Relaxed point defects in Rb2HgGeTe4 (I-42m)

Each is one defect in a periodic cell, named by the atoms that it adds and removes. Nearby atoms may have rearranged, and its site needn't be the most stable one. Unless it was free, the lattice is the bulk crystal's, which may come from another functional.

Ge in place of one Hg atom (Ge7Hg5Rb12Te24, charge +1, atomic moments summing to 0.6 μB), relaxed in r2SCAN+rVV10:
48
Lattice="-8.7305 8.7305 0 8.7305 8.7305 0 4.3653 4.3653 -10.9613" pbc="T T T"
Ge 8.776 8.775 -10.912
Ge 4.319 21.778 -10.937
Te 1.479 7.307 -9.375
Te -1.415 10.212 -9.38
Te 7.322 10.187 -9.254
Te 1.455 16.046 -9.26
Te -2.945 14.511 -9.197
Te 5.808 14.53 -9.052
Te 2.925 20.382 -8.971
Te 2.91 11.629 -8.857
Hg -0.116 8.616 -7.358
Ge 4.401 4.401 -7.33
Rb 4.41 8.696 -7.329
Rb -0.031 13.142 -7.325
Ge 4.406 13.131 -7.333
Rb 8.71 13.176 -7.312
Rb 4.446 17.441 -7.319
Hg -0.125 17.323 -7.228
Te 2.952 5.828 -5.703
Te -2.908 11.682 -5.701
Te 5.845 11.665 -5.703
Te 2.943 14.58 -5.707
Te 1.445 10.17 -5.449
Te 1.429 18.885 -5.288
Te -1.465 7.263 -5.223
Te -1.465 15.992 -5.077
Rb 0.009 4.336 -3.651
Ge 0.047 8.774 -3.716
Hg 4.249 12.98 -3.705
Rb 0.121 13.065 -3.654
Rb -4.394 8.744 -3.646
Rb 4.342 8.854 -3.649
Hg -4.469 12.988 -3.635
Ge 8.767 8.765 -3.545
Te 1.469 7.312 -2.08
Te -1.411 10.202 -2.08
Te -2.927 5.793 -1.786
Te 7.317 10.194 -1.816
Te 1.465 16.045 -1.815
Te -2.926 14.53 -1.712
Te 2.906 11.624 -1.562
Te -5.816 11.632 -1.499
Ge -4.321 4.402 -0.049
Rb -0.017 4.573 -0.006
Hg -0.089 8.639 -0.038
Rb -4.167 8.713 -0.013
Rb 4.306 8.688 -0.007
Rb -0.04 13.039 -0.003
